Relaxed structures from a DFT study of the reaction Be (adatom) + In (top layer) → Be (top layer) + In (adatom) (incorporation of an adatom) on clean InN(11-20)

They can include metastable forms and reference structures, such as a clean host or a free molecule. Learned potentials proposed many of the starting structures, and made any amorphous part.

A slab (BeH16In40N40), relaxed in r2SCAN+rVV10 with the first 32 atoms held:
97
Lattice="12.2549 0 0 0 11.4112 0 0 0 22.5" pbc="T T F"
H 4.277 2.294 6
H 10.405 2.294 6
H 1.85 5.147 6
H 7.978 5.147 6
H 4.277 8 6
H 10.405 8 6
H 1.85 10.852 6
H 7.978 10.852 6
H 1.5 2.487 6.607
H 7.627 2.487 6.607
H 4.628 5.34 6.607
H 10.755 5.34 6.607
H 1.5 8.193 6.607
H 7.627 8.193 6.607
H 4.628 11.046 6.607
H 10.755 11.046 6.607
In 1.021 0 7.436
In 7.149 0 7.436
N 1.021 2.165 7.436
N 7.149 2.165 7.436
In 5.106 2.853 7.436
In 11.234 2.853 7.436
N 5.106 5.018 7.436
N 11.234 5.018 7.436
In 1.021 5.706 7.436
In 7.149 5.706 7.436
N 1.021 7.87 7.436
N 7.149 7.87 7.436
In 5.106 8.558 7.436
In 11.234 8.558 7.436
N 5.106 10.723 7.436
N 11.234 10.723 7.436
In 4.052 0.038 9.196
In 10.193 0.032 9.197
N 4.112 2.201 9.231
N 10.239 2.195 9.226
In 2.067 2.891 9.198
In 8.207 2.892 9.188
N 2.012 5.053 9.234
N 8.148 5.056 9.227
In 4.046 5.743 9.194
In 10.196 5.754 9.197
N 4.107 7.904 9.23
N 10.25 7.915 9.236
In 2.064 8.596 9.203
In 8.207 8.593 9.185
N 2.018 10.759 9.23
N 8.143 10.754 9.231
N 11.229 5.049 10.948
N 7.109 7.909 10.948
N 11.236 10.77 10.948
In 1.025 0.044 10.994
In 7.118 0.058 10.96
N 1.066 2.214 10.978
N 7.159 2.222 10.955
In 5.109 2.898 10.983
In 11.266 2.886 10.97
N 5.054 5.069 10.986
In 1.015 5.747 10.999
In 7.104 5.74 10.951
N 1.089 7.913 10.993
In 5.066 8.617 10.992
In 11.296 8.603 11
N 5.071 10.78 10.982
In 8.247 8.617 12.614
N 10.22 2.173 12.732
In 8.216 2.886 12.747
N 8.181 5.054 12.711
In 10.22 5.758 12.75
N 10.223 7.901 12.699
N 8.166 10.756 12.732
In 4.071 0.035 12.816
In 10.233 0.002 12.781
N 4.089 2.201 12.782
In 2.045 2.893 12.822
N 2.012 5.065 12.816
In 4.036 5.753 12.808
N 4.082 7.916 12.831
N 2.059 10.753 12.779
In 1.965 8.602 12.894
In 0.804 0.112 14.347
In 7.031 0.215 14.316
In 5.284 3.038 14.328
In 11.418 2.978 14.324
In 7.029 5.765 14.311
In 5.326 8.731 14.33
In 0.76 5.926 14.369
N 7.204 2.258 14.531
N 11.147 5.01 14.52
N 11.175 10.74 14.535
N 1.062 2.162 14.559
N 5.096 5.099 14.564
N 7.303 7.881 14.595
N 0.828 7.968 14.562
N 5.156 10.757 14.554
In 11.027 8.626 14.714
Be 8.644 8.102 15.315

A slab (BeH16In40N40), relaxed in r2SCAN+rVV10 with the first 32 atoms held:
97
Lattice="12.2549 0 0 0 11.4112 0 0 0 22.5" pbc="T T F"
H 4.277 2.294 6
H 10.405 2.294 6
H 1.85 5.147 6
H 7.978 5.147 6
H 4.277 8 6
H 10.405 8 6
H 1.85 10.852 6
H 7.978 10.852 6
H 1.5 2.487 6.607
H 7.627 2.487 6.607
H 4.628 5.34 6.607
H 10.755 5.34 6.607
H 1.5 8.193 6.607
H 7.627 8.193 6.607
H 4.628 11.046 6.607
H 10.755 11.046 6.607
In 1.021 0 7.436
In 7.149 0 7.436
N 1.021 2.165 7.436
N 7.149 2.165 7.436
In 5.106 2.853 7.436
In 11.234 2.853 7.436
N 5.106 5.018 7.436
N 11.234 5.018 7.436
In 1.021 5.706 7.436
In 7.149 5.706 7.436
N 1.021 7.87 7.436
N 7.149 7.87 7.436
In 5.106 8.558 7.436
In 11.234 8.558 7.436
N 5.106 10.723 7.436
N 11.234 10.723 7.436
In 4.06 0.038 9.198
In 10.176 0.04 9.187
N 4.115 2.2 9.235
N 10.236 2.204 9.227
In 2.08 2.89 9.194
In 8.187 2.902 9.196
N 2.019 5.052 9.23
N 8.133 5.063 9.237
In 4.063 5.744 9.202
In 10.175 5.741 9.183
N 4.11 7.907 9.23
N 10.24 7.902 9.231
In 2.076 8.598 9.195
In 8.19 8.591 9.197
N 2.015 10.761 9.231
N 8.142 10.754 9.226
N 7.154 2.197 10.947
N 11.273 5.057 10.947
N 7.147 7.917 10.947
In 1.019 0.046 10.984
In 7.116 0.033 10.97
N 1.072 2.217 10.987
In 5.112 2.895 10.998
In 11.279 2.887 10.95
N 5.037 5.06 10.993
In 1.062 5.766 10.992
In 7.085 5.75 11.001
N 1.055 7.929 10.981
In 5.102 8.602 10.994
In 11.264 8.617 10.96
N 5.062 10.772 10.979
N 11.223 10.781 10.954
In 10.136 5.766 12.612
In 10.166 0.034 12.746
N 10.201 2.202 12.711
In 8.162 2.906 12.749
N 8.159 5.049 12.7
N 10.217 7.905 12.734
N 8.161 10.732 12.732
In 4.082 0.041 12.822
N 4.116 2.213 12.816
In 2.092 2.901 12.806
N 2.045 5.064 12.832
N 4.068 7.9 12.778
In 2.057 8.595 12.815
In 8.15 8.562 12.779
N 2.038 10.761 12.783
In 4.162 5.749 12.892
In 6.964 0.125 14.324
In 0.846 0.188 14.329
In 11.354 2.913 14.309
In 0.8 5.878 14.331
In 5.323 8.67 14.344
In 11.353 8.776 14.316
In 5.368 3.074 14.371
N 7.235 2.157 14.519
N 7.208 7.891 14.535
N 11.18 10.819 14.53
N 1.032 2.249 14.563
N 11.077 5.028 14.596
N 5.301 5.117 14.561
N 0.971 7.904 14.551
N 5.066 10.72 14.558
In 7.355 5.777 14.714
Be 9.736 5.252 15.314

A slab (BeH16In40N40), relaxed in r2SCAN+rVV10 with the first 32 atoms held:
97
Lattice="12.2549 0 0 0 11.4112 0 0 0 22.5" pbc="T T F"
H 4.277 2.294 6
H 10.405 2.294 6
H 1.85 5.147 6
H 7.978 5.147 6
H 4.277 8 6
H 10.405 8 6
H 1.85 10.852 6
H 7.978 10.852 6
H 1.5 2.487 6.607
H 7.627 2.487 6.607
H 4.628 5.34 6.607
H 10.755 5.34 6.607
H 1.5 8.193 6.607
H 7.627 8.193 6.607
H 4.628 11.046 6.607
H 10.755 11.046 6.607
In 1.021 0 7.436
In 7.149 0 7.436
N 1.021 2.165 7.436
N 7.149 2.165 7.436
In 5.106 2.853 7.436
In 11.234 2.853 7.436
N 5.106 5.018 7.436
N 11.234 5.018 7.436
In 1.021 5.706 7.436
In 7.149 5.706 7.436
N 1.021 7.87 7.436
N 7.149 7.87 7.436
In 5.106 8.558 7.436
In 11.234 8.558 7.436
N 5.106 10.723 7.436
N 11.234 10.723 7.436
In 4.053 0.033 9.196
In 10.184 0.036 9.194
N 4.108 2.2 9.23
N 10.238 2.2 9.229
In 2.068 2.892 9.195
In 8.198 2.891 9.194
N 2.017 5.055 9.236
N 8.14 5.052 9.231
In 10.18 5.748 9.189
In 4.057 5.754 9.192
N 4.126 7.913 9.24
N 10.236 7.907 9.225
In 2.078 8.59 9.199
In 8.195 8.598 9.193
N 2.013 10.756 9.23
N 8.142 10.761 9.228
In 1.004 0.04 10.978
In 7.125 0.05 10.97
N 1.042 2.211 10.968
N 7.169 2.217 10.964
In 5.118 2.869 10.983
In 11.246 2.894 10.977
N 5.086 5.041 10.978
N 11.197 5.061 10.964
In 0.988 5.753 10.975
In 7.127 5.76 10.967
N 1.035 7.916 10.964
N 7.169 7.919 10.956
In 5.126 8.626 11.018
In 11.243 8.604 10.975
N 5.077 10.794 10.974
N 11.209 10.773 10.966
In 4.024 5.802 12.685
N 10.184 7.905 12.74
In 10.192 0.042 12.783
N 4.085 2.186 12.785
N 10.214 2.203 12.763
In 8.174 2.846 12.796
In 2.051 2.876 12.788
N 2.031 5.04 12.769
N 8.135 5.011 12.755
In 10.174 5.747 12.769
N 4.096 7.932 12.757
In 2.066 8.596 12.783
In 8.147 8.637 12.783
N 2.028 10.761 12.765
N 8.161 10.792 12.75
In 4.077 11.389 12.831
In 6.919 0.076 14.344
In 0.831 0.162 14.339
In 5.274 2.965 14.348
In 11.409 3.023 14.334
In 0.811 5.889 14.32
In 7.093 5.964 14.311
In 11.377 8.729 14.313
N 7.155 2.151 14.549
N 11.169 5.062 14.534
N 1.028 7.923 14.532
N 7.148 7.987 14.519
N 11.18 10.771 14.549
N 1.056 2.207 14.557
N 5.075 5.065 14.59
N 5.047 10.653 14.569
In 5.043 8.555 14.736
Be 4.607 6.244 15.44

A slab (BeH16In40N40), relaxed in r2SCAN+rVV10 with the first 32 atoms held:
97
Lattice="12.2549 0 0 0 11.4112 0 0 0 22.5" pbc="T T F"
H 4.277 2.294 6
H 10.405 2.294 6
H 1.85 5.147 6
H 7.978 5.147 6
H 4.277 8 6
H 10.405 8 6
H 1.85 10.852 6
H 7.978 10.852 6
H 1.5 2.487 6.607
H 7.627 2.487 6.607
H 4.628 5.34 6.607
H 10.755 5.34 6.607
H 1.5 8.193 6.607
H 7.627 8.193 6.607
H 4.628 11.046 6.607
H 10.755 11.046 6.607
In 1.021 0 7.436
In 7.149 0 7.436
N 1.021 2.165 7.436
N 7.149 2.165 7.436
In 5.106 2.853 7.436
In 11.234 2.853 7.436
N 5.106 5.018 7.436
N 11.234 5.018 7.436
In 1.021 5.706 7.436
In 7.149 5.706 7.436
N 1.021 7.87 7.436
N 7.149 7.87 7.436
In 5.106 8.558 7.436
In 11.234 8.558 7.436
N 5.106 10.723 7.436
N 11.234 10.723 7.436
In 4.06 0.039 9.193
In 10.177 0.032 9.199
N 4.113 2.203 9.228
N 10.242 2.197 9.23
In 2.071 2.889 9.194
In 8.201 2.886 9.196
N 2.017 5.052 9.229
N 8.147 5.053 9.23
In 4.056 5.743 9.194
In 10.187 5.744 9.195
N 4.115 7.905 9.231
N 10.238 7.908 9.236
In 2.074 8.601 9.189
In 8.197 8.607 9.192
N 2.019 10.76 9.225
N 8.129 10.765 9.24
In 1.012 0.045 10.975
In 7.129 0.068 11.018
N 1.046 2.214 10.966
N 7.178 2.236 10.974
In 5.13 2.904 10.97
In 11.251 2.893 10.978
N 5.086 5.07 10.964
N 11.213 5.064 10.968
In 1.009 5.747 10.977
In 7.137 5.722 10.983
N 1.057 7.914 10.964
N 7.169 7.894 10.977
In 5.128 8.613 10.967
In 11.267 8.606 10.975
N 5.086 10.771 10.956
N 11.22 10.769 10.964
N 4.094 2.234 12.75
In 8.231 8.654 12.685
N 2.071 10.757 12.74
In 10.189 0.038 12.783
In 4.108 0.079 12.783
N 10.227 2.203 12.765
In 8.178 2.831 12.831
In 2.063 2.895 12.783
N 8.17 5.039 12.785
N 2.041 5.056 12.763
In 4.081 5.699 12.797
In 10.204 5.729 12.789
N 4.119 7.864 12.756
N 10.224 7.893 12.769
In 2.08 8.599 12.769
N 8.159 10.784 12.757
In 0.878 0.171 14.313
In 5.336 2.928 14.344
In 11.423 3.015 14.339
In 6.981 5.818 14.348
In 0.845 5.876 14.334
In 11.444 8.742 14.32
In 5.161 8.817 14.311
N 1.075 2.212 14.549
N 5.1 5.003 14.549
N 1.085 7.915 14.534
N 5.107 10.84 14.519
N 11.227 10.776 14.532
N 7.208 2.094 14.569
N 11.199 5.059 14.557
N 7.18 7.918 14.59
In 7.213 11.408 14.736
Be 7.648 9.097 15.439

A slab (BeH16In40N40), relaxed in r2SCAN+rVV10 with the first 32 atoms held:
97
Lattice="12.2549 0 0 0 11.4112 0 0 0 22.5" pbc="T T F"
H 4.277 2.294 6
H 10.405 2.294 6
H 1.85 5.147 6
H 7.978 5.147 6
H 4.277 8 6
H 10.405 8 6
H 1.85 10.852 6
H 7.978 10.852 6
H 1.5 2.487 6.607
H 7.627 2.487 6.607
H 4.628 5.34 6.607
H 10.755 5.34 6.607
H 1.5 8.193 6.607
H 7.627 8.193 6.607
H 4.628 11.046 6.607
H 10.755 11.046 6.607
In 1.021 0 7.436
In 7.149 0 7.436
N 1.021 2.165 7.436
N 7.149 2.165 7.436
In 5.106 2.853 7.436
In 11.234 2.853 7.436
N 5.106 5.018 7.436
N 11.234 5.018 7.436
In 1.021 5.706 7.436
In 7.149 5.706 7.436
N 1.021 7.87 7.436
N 7.149 7.87 7.436
In 5.106 8.558 7.436
In 11.234 8.558 7.436
N 5.106 10.723 7.436
N 11.234 10.723 7.436
In 4.056 0.035 9.185
In 10.176 0.033 9.192
N 4.111 2.197 9.222
N 10.235 2.2 9.23
In 2.073 2.891 9.191
In 8.201 2.912 9.188
N 2.017 5.054 9.229
N 8.137 5.077 9.249
In 4.06 5.745 9.198
In 10.186 5.743 9.202
N 4.119 7.907 9.241
N 10.243 7.906 9.237
In 2.075 8.597 9.193
In 8.195 8.583 9.211
N 8.14 10.742 9.212
N 2.02 10.755 9.221
In 7.115 0.081 10.931
N 7.161 2.236 10.945
N 5.086 10.744 10.943
N 11.224 10.754 10.944
In 1.001 0.047 10.96
N 1.043 2.217 10.96
In 5.124 2.929 10.955
In 11.253 2.913 10.969
N 5.084 5.091 10.969
N 11.215 5.08 10.981
In 1.019 5.743 10.987
In 7.145 5.715 11.048
N 1.065 7.909 10.972
N 7.186 7.897 11.028
In 5.137 8.584 10.991
In 11.264 8.589 10.984
N 8.213 10.842 12.635
In 4.038 0.072 12.71
N 4.067 2.207 12.69
In 8.231 8.713 12.735
N 2.029 10.728 12.728
In 10.235 0.061 12.755
N 10.244 2.213 12.754
In 8.181 2.799 12.8
In 2.057 2.91 12.777
N 8.151 4.98 12.813
N 2.072 5.071 12.77
In 10.165 5.718 12.806
N 4.156 7.863 12.826
N 10.207 7.89 12.781
In 2.091 8.572 12.781
In 4.144 5.674 12.858
In 0.87 0.168 14.314
In 5.306 2.79 14.326
In 11.425 3.022 14.338
In 0.848 5.87 14.33
In 11.446 8.735 14.317
In 5.138 8.918 14.36
In 7.069 11.347 14.403
N 1.075 2.207 14.541
N 5.156 4.851 14.518
N 1.087 7.911 14.546
N 11.212 10.771 14.528
N 4.973 10.961 14.53
N 7.236 2.038 14.567
N 11.201 5.063 14.561
In 7.115 5.535 14.637
N 7.282 8.981 14.748
Be 7.608 7.692 15.414

A slab (BeH16In40N40), relaxed in r2SCAN+rVV10 with the first 32 atoms held:
97
Lattice="12.2549 0 0 0 11.4112 0 0 0 22.5" pbc="T T F"
H 4.277 2.294 6
H 10.405 2.294 6
H 1.85 5.147 6
H 7.978 5.147 6
H 4.277 8 6
H 10.405 8 6
H 1.85 10.852 6
H 7.978 10.852 6
H 1.5 2.487 6.607
H 7.627 2.487 6.607
H 4.628 5.34 6.607
H 10.755 5.34 6.607
H 1.5 8.193 6.607
H 7.627 8.193 6.607
H 4.628 11.046 6.607
H 10.755 11.046 6.607
In 1.021 0 7.436
In 7.149 0 7.436
N 1.021 2.165 7.436
N 7.149 2.165 7.436
In 5.106 2.853 7.436
In 11.234 2.853 7.436
N 5.106 5.018 7.436
N 11.234 5.018 7.436
In 1.021 5.706 7.436
In 7.149 5.706 7.436
N 1.021 7.87 7.436
N 7.149 7.87 7.436
In 5.106 8.558 7.436
In 11.234 8.558 7.436
N 5.106 10.723 7.436
N 11.234 10.723 7.436
In 10.182 0.038 9.191
In 4.054 0.059 9.188
N 4.118 2.223 9.249
N 10.236 2.201 9.229
In 2.069 2.891 9.201
In 8.195 2.892 9.199
N 2.012 5.053 9.237
N 8.136 5.054 9.242
In 4.059 5.73 9.21
In 10.18 5.743 9.193
N 4.115 7.888 9.212
N 10.235 7.903 9.221
In 2.079 8.591 9.192
In 8.199 8.595 9.185
N 2.019 10.758 9.23
N 8.144 10.757 9.222
N 1.031 7.902 10.944
N 7.168 7.892 10.942
In 5.14 8.639 10.932
N 5.093 10.794 10.945
In 1.001 0.061 10.969
In 7.131 0.076 10.954
N 1.041 2.229 10.979
N 7.17 2.237 10.97
In 5.111 2.862 11.048
In 11.235 2.89 10.986
N 5.068 5.044 11.028
N 11.191 5.056 10.972
In 0.99 5.737 10.985
In 7.118 5.731 10.99
In 11.253 8.604 10.96
N 11.212 10.775 10.961
N 4.043 7.99 12.637
In 4.024 5.862 12.736
N 10.225 7.874 12.727
In 8.216 8.631 12.709
N 8.187 10.767 12.689
In 10.196 0.057 12.777
N 4.104 2.127 12.813
N 10.183 2.219 12.771
In 2.091 2.865 12.804
N 2.049 5.037 12.78
N 8.101 5.011 12.825
In 10.165 5.718 12.781
In 2.021 8.621 12.756
N 2.01 10.773 12.755
In 4.074 11.357 12.801
In 8.112 2.822 12.857
In 0.827 0.169 14.338
In 11.407 3.019 14.33
In 0.812 5.882 14.318
In 11.386 8.725 14.311
In 6.95 11.352 14.326
In 7.117 6.063 14.36
In 5.189 8.494 14.405
N 7.1 2.002 14.519
N 11.17 5.059 14.547
N 1.043 7.918 14.528
N 7.284 8.106 14.529
N 11.177 10.764 14.542
N 1.053 2.21 14.559
In 5.14 2.684 14.635
N 5.021 10.597 14.566
N 4.976 6.125 14.746
Be 4.644 4.839 15.416

A slab (BeH16In40N40), relaxed in r2SCAN+rVV10 with the first 32 atoms held:
97
Lattice="12.2549 0 0 0 11.4112 0 0 0 22.5" pbc="T T F"
H 4.277 2.294 6
H 10.405 2.294 6
H 1.85 5.147 6
H 7.978 5.147 6
H 4.277 8 6
H 10.405 8 6
H 1.85 10.852 6
H 7.978 10.852 6
H 1.5 2.487 6.607
H 7.627 2.487 6.607
H 4.628 5.34 6.607
H 10.755 5.34 6.607
H 1.5 8.193 6.607
H 7.627 8.193 6.607
H 4.628 11.046 6.607
H 10.755 11.046 6.607
In 1.021 0 7.436
In 7.149 0 7.436
N 1.021 2.165 7.436
N 7.149 2.165 7.436
In 5.106 2.853 7.436
In 11.234 2.853 7.436
N 5.106 5.018 7.436
N 11.234 5.018 7.436
In 1.021 5.706 7.436
In 7.149 5.706 7.436
N 1.021 7.87 7.436
N 7.149 7.87 7.436
In 5.106 8.558 7.436
In 11.234 8.558 7.436
N 5.106 10.723 7.436
N 11.234 10.723 7.436
In 4.059 0.036 9.193
In 10.181 0.043 9.189
N 4.112 2.201 9.227
N 10.229 2.204 9.225
In 2.069 2.888 9.195
In 8.191 2.906 9.198
N 2.026 5.05 9.223
In 4.07 5.732 9.219
In 10.159 5.745 9.183
N 4.121 7.893 9.233
N 10.242 7.907 9.227
In 2.083 8.593 9.189
In 8.199 8.597 9.186
N 2.022 10.755 9.224
N 8.143 10.76 9.225
N 8.11 5.069 9.263
N 11.2 5.056 10.936
In 0.984 5.756 10.948
N 7.175 7.917 10.949
In 1.01 0.038 10.972
In 7.132 0.064 10.963
N 1.034 2.203 10.958
N 7.177 2.234 10.979
In 5.125 2.887 10.974
In 11.243 2.892 10.973
N 5.078 5.057 11.036
N 1.063 7.921 10.962
In 5.129 8.586 10.983
In 11.274 8.615 10.96
N 5.091 10.754 10.955
N 11.216 10.78 10.955
In 7.131 5.759 11.061
N 4.057 2.16 12.714
N 1.974 5.048 12.721
In 10.216 5.741 12.748
N 10.252 7.901 12.731
In 8.232 8.62 12.719
N 8.193 10.778 12.713
In 4.063 0.002 12.767
In 10.209 0.06 12.773
N 10.202 2.221 12.766
In 2.043 2.894 12.775
In 8.17 2.926 12.817
In 4.01 5.709 12.819
N 4.113 7.859 12.785
In 2.076 8.574 12.797
N 2.033 10.733 12.756
N 8.164 5.097 12.852
In 6.988 0.119 14.296
In 0.843 0.167 14.323
In 5.203 2.891 14.337
In 11.406 3.033 14.337
In 0.836 5.863 14.338
In 5.364 8.692 14.308
In 11.421 8.728 14.317
N 1.05 2.207 14.537
N 7.132 2.171 14.527
N 7.305 8.008 14.506
N 5.079 10.731 14.517
N 11.194 10.767 14.535
N 11.168 5.076 14.553
N 1.064 7.903 14.554
N 4.492 4.827 14.716
In 7.449 5.938 14.728
Be 5.51 5.178 15.725

A slab (BeH16In40N40), relaxed in r2SCAN+rVV10 with the first 32 atoms held:
97
Lattice="12.2549 0 0 0 11.4112 0 0 0 22.5" pbc="T T F"
H 4.277 2.294 6
H 10.405 2.294 6
H 1.85 5.147 6
H 7.978 5.147 6
H 4.277 8 6
H 10.405 8 6
H 1.85 10.852 6
H 7.978 10.852 6
H 1.5 2.487 6.607
H 7.627 2.487 6.607
H 4.628 5.34 6.607
H 10.755 5.34 6.607
H 1.5 8.193 6.607
H 7.627 8.193 6.607
H 4.628 11.046 6.607
H 10.755 11.046 6.607
In 1.021 0 7.436
In 7.149 0 7.436
N 1.021 2.165 7.436
N 7.149 2.165 7.436
In 5.106 2.853 7.436
In 11.234 2.853 7.436
N 5.106 5.018 7.436
N 11.234 5.018 7.436
In 1.021 5.706 7.436
In 7.149 5.706 7.436
N 1.021 7.87 7.436
N 7.149 7.87 7.436
In 5.106 8.558 7.436
In 11.234 8.558 7.436
N 5.106 10.723 7.436
N 11.234 10.723 7.436
In 4.054 0.04 9.194
In 10.191 0.039 9.199
N 4.111 2.201 9.233
N 10.252 2.202 9.237
In 2.069 2.892 9.199
In 8.203 2.879 9.201
N 8.153 5.041 9.218
N 1.999 5.054 9.239
In 4.042 5.741 9.187
In 10.192 5.738 9.206
N 4.099 7.905 9.215
N 10.241 7.903 9.23
In 2.06 8.597 9.197
In 8.205 8.603 9.186
N 2.011 10.762 9.236
N 8.148 10.767 9.232
N 5.078 5.051 10.938
In 7.122 5.753 10.942
N 7.167 7.923 10.937
In 5.125 8.618 10.939
In 7.144 0.028 10.995
In 1.004 0.054 10.986
N 1.06 2.224 10.987
N 7.19 2.201 10.986
In 5.139 2.888 10.975
In 11.259 2.903 10.988
N 11.194 5.072 11.004
In 1.001 5.746 11.001
N 1.031 7.915 10.966
In 11.24 8.598 10.984
N 5.083 10.787 10.97
N 11.211 10.77 10.976
N 4.06 7.915 12.692
In 4.085 0.044 12.805
In 10.172 0.027 12.787
N 4.14 2.219 12.808
N 10.208 2.195 12.759
In 2.095 2.896 12.805
In 8.199 2.956 12.794
N 2.092 5.059 12.784
N 8.054 5.115 12.788
In 10.113 5.737 12.822
In 4.124 5.771 12.763
N 10.219 7.896 12.773
In 8.17 8.498 12.801
In 2.051 8.611 12.77
N 8.16 10.673 12.779
N 2.05 10.775 12.769
Be 6.939 5.841 13.769
In 5.327 8.667 14.221
In 0.838 0.178 14.335
In 6.99 0.168 14.322
In 11.415 3.015 14.328
In 5.42 3.096 14.291
N 5.489 5.168 14.331
In 0.822 5.88 14.303
N 7.015 7.419 14.277
In 11.421 8.735 14.329
N 11.189 5.051 14.534
N 1.065 7.916 14.536
N 5.127 10.681 14.517
N 11.191 10.773 14.547
N 1.07 2.216 14.554
N 7.257 2.184 14.565
In 6.025 6.328 16.208

A slab (BeH16In40N40), relaxed in r2SCAN+rVV10 with the first 32 atoms held:
97
Lattice="12.2549 0 0 0 11.4112 0 0 0 22.5" pbc="T T F"
H 4.277 2.294 6
H 10.405 2.294 6
H 1.85 5.147 6
H 7.978 5.147 6
H 4.277 8 6
H 10.405 8 6
H 1.85 10.852 6
H 7.978 10.852 6
H 1.5 2.487 6.607
H 7.627 2.487 6.607
H 4.628 5.34 6.607
H 10.755 5.34 6.607
H 1.5 8.193 6.607
H 7.627 8.193 6.607
H 4.628 11.046 6.607
H 10.755 11.046 6.607
In 1.021 0 7.436
In 7.149 0 7.436
N 1.021 2.165 7.436
N 7.149 2.165 7.436
In 5.106 2.853 7.436
In 11.234 2.853 7.436
N 5.106 5.018 7.436
N 11.234 5.018 7.436
In 1.021 5.706 7.436
In 7.149 5.706 7.436
N 1.021 7.87 7.436
N 7.149 7.87 7.436
In 5.106 8.558 7.436
In 11.234 8.558 7.436
N 5.106 10.723 7.436
N 11.234 10.723 7.436
In 4.054 0.03 9.197
In 10.193 0.041 9.198
N 4.105 2.192 9.222
N 10.246 2.205 9.237
In 2.069 2.895 9.193
In 8.202 2.894 9.188
N 2.001 5.056 9.24
N 8.139 5.053 9.247
In 4.048 5.748 9.189
In 10.187 5.74 9.211
N 4.106 7.909 9.222
N 10.247 7.903 9.227
In 2.067 8.592 9.199
In 8.209 8.598 9.178
N 2.012 10.758 9.233
N 8.152 10.766 9.228
N 5.072 5.06 10.942
N 7.175 7.926 10.918
In 1.014 0.048 10.985
In 7.135 0.021 10.981
N 1.059 2.219 10.979
N 7.166 2.197 10.962
In 5.118 2.9 10.953
In 11.266 2.912 10.977
N 11.191 5.078 11.013
In 1.005 5.746 11.005
In 7.119 5.761 11.006
N 1.046 7.913 10.971
In 5.129 8.599 10.967
In 11.257 8.597 10.975
N 5.085 10.77 10.966
N 11.22 10.771 10.969
N 10.206 2.2 12.749
In 8.201 2.952 12.699
N 4.077 7.94 12.74
In 10.189 0.033 12.775
N 4.127 2.155 12.765
In 2.098 2.89 12.787
N 2.086 5.055 12.789
In 4.13 5.792 12.795
In 10.105 5.759 12.832
N 10.228 7.914 12.755
In 8.177 8.542 12.774
In 2.059 8.594 12.791
N 8.165 10.735 12.776
N 2.049 10.759 12.771
In 4.099 11.39 12.819
N 8.056 5.1 12.881
Be 6.908 5.908 13.903
In 5.326 3.136 14.199
N 7.111 7.48 14.232
In 0.847 0.168 14.332
In 6.989 0.174 14.338
In 11.441 3.009 14.3
N 5.483 5.16 14.31
In 0.817 5.872 14.316
In 5.4 8.593 14.314
In 11.407 8.742 14.328
N 1.084 2.208 14.542
N 1.043 7.908 14.545
N 5.151 10.657 14.54
N 7.243 2.248 14.568
N 11.171 5.038 14.552
N 11.189 10.786 14.55
In 8.032 3.953 15.879

A slab (BeH16In40N40), relaxed in r2SCAN+rVV10 with the first 32 atoms held:
97
Lattice="12.2549 0 0 0 11.4112 0 0 0 22.5" pbc="T T F"
H 4.277 2.294 6
H 10.405 2.294 6
H 1.85 5.147 6
H 7.978 5.147 6
H 4.277 8 6
H 10.405 8 6
H 1.85 10.852 6
H 7.978 10.852 6
H 1.5 2.487 6.607
H 7.627 2.487 6.607
H 4.628 5.34 6.607
H 10.755 5.34 6.607
H 1.5 8.193 6.607
H 7.627 8.193 6.607
H 4.628 11.046 6.607
H 10.755 11.046 6.607
In 1.021 0 7.436
In 7.149 0 7.436
N 1.021 2.165 7.436
N 7.149 2.165 7.436
In 5.106 2.853 7.436
In 11.234 2.853 7.436
N 5.106 5.018 7.436
N 11.234 5.018 7.436
In 1.021 5.706 7.436
In 7.149 5.706 7.436
N 1.021 7.87 7.436
N 7.149 7.87 7.436
In 5.106 8.558 7.436
In 11.234 8.558 7.436
N 5.106 10.723 7.436
N 11.234 10.723 7.436
In 4.055 0.039 9.2
In 10.195 0.038 9.202
N 4.112 2.196 9.232
N 10.25 2.201 9.236
In 2.072 2.89 9.2
In 8.203 2.888 9.198
N 1.998 5.053 9.235
N 8.148 5.051 9.229
In 4.04 5.743 9.176
In 10.187 5.744 9.197
N 4.1 7.908 9.217
N 10.252 7.911 9.244
In 2.064 8.597 9.198
In 8.21 8.601 9.172
N 2.012 10.761 9.236
N 8.148 10.764 9.233
N 5.059 5.034 10.91
N 7.142 7.898 10.904
In 1.025 0.052 10.996
In 7.136 0.057 10.982
N 1.069 2.22 10.992
N 7.183 2.221 10.979
In 5.119 2.873 10.994
In 11.269 2.896 10.982
N 11.205 5.067 10.979
In 1.007 5.749 10.996
In 7.1 5.721 10.972
N 1.065 7.919 10.986
In 5.109 8.627 10.951
In 11.278 8.608 10.995
N 5.082 10.792 10.982
N 11.226 10.777 10.978
In 8.199 8.566 12.646
In 4.098 5.746 12.742
N 4.098 7.903 12.723
In 10.184 0.045 12.784
N 4.152 2.196 12.846
N 10.208 2.214 12.755
In 2.107 2.887 12.816
In 8.191 2.954 12.797
N 2.053 5.052 12.784
N 8.056 5.119 12.827
In 10.114 5.734 12.755
N 10.234 7.904 12.775
In 2.079 8.61 12.81
N 8.167 10.714 12.758
N 2.062 10.776 12.791
In 4.11 0.01 12.858
Be 6.934 5.84 13.87
In 0.833 0.199 14.333
In 6.962 0.162 14.321
In 11.393 3.047 14.33
In 5.438 3.201 14.294
N 5.465 5.248 14.26
In 0.795 5.886 14.306
N 7.242 7.463 14.301
In 5.396 8.5 14.293
In 11.412 8.738 14.415
N 7.23 2.175 14.545
N 11.127 5.094 14.544
N 1.062 7.915 14.548
N 5.177 10.546 14.521
N 11.192 10.79 14.545
N 1.043 2.241 14.555
In 8.913 7.471 15.65
